Relaxed crystal structures

Ba3ZnNb2O9 (P-3m1), relaxed in r2SCAN:
{"group": "P-3m1", "cell": {"a": 5.789, "c": 7.11}, "sites": [["Ba", "1a", 0, 0, 0], ["Ba", "2d", "1/3", "2/3", 0.3352], ["Zn", "1b", 0, 0, 0.5], ["Nb", "2d", "1/3", "2/3", 0.8227], ["O", "3e", 0.5, 0, 0], ["O", "6i", 0.1722, 0.8278, 0.6757]]}

BaSn3O4 (R-3m), relaxed in r2SCAN:
{"group": "R-3m", "cell": {"a": 6.632, "c": 29.164}, "sites": [["Ba", "6c", 0, 0, 0.1803], ["Sn", "18h", 0.166, 0.834, 0.0661], ["O", "6c", 0, 0, 0.4368], ["O", "18h", 0.147, 0.853, 0.896]]}
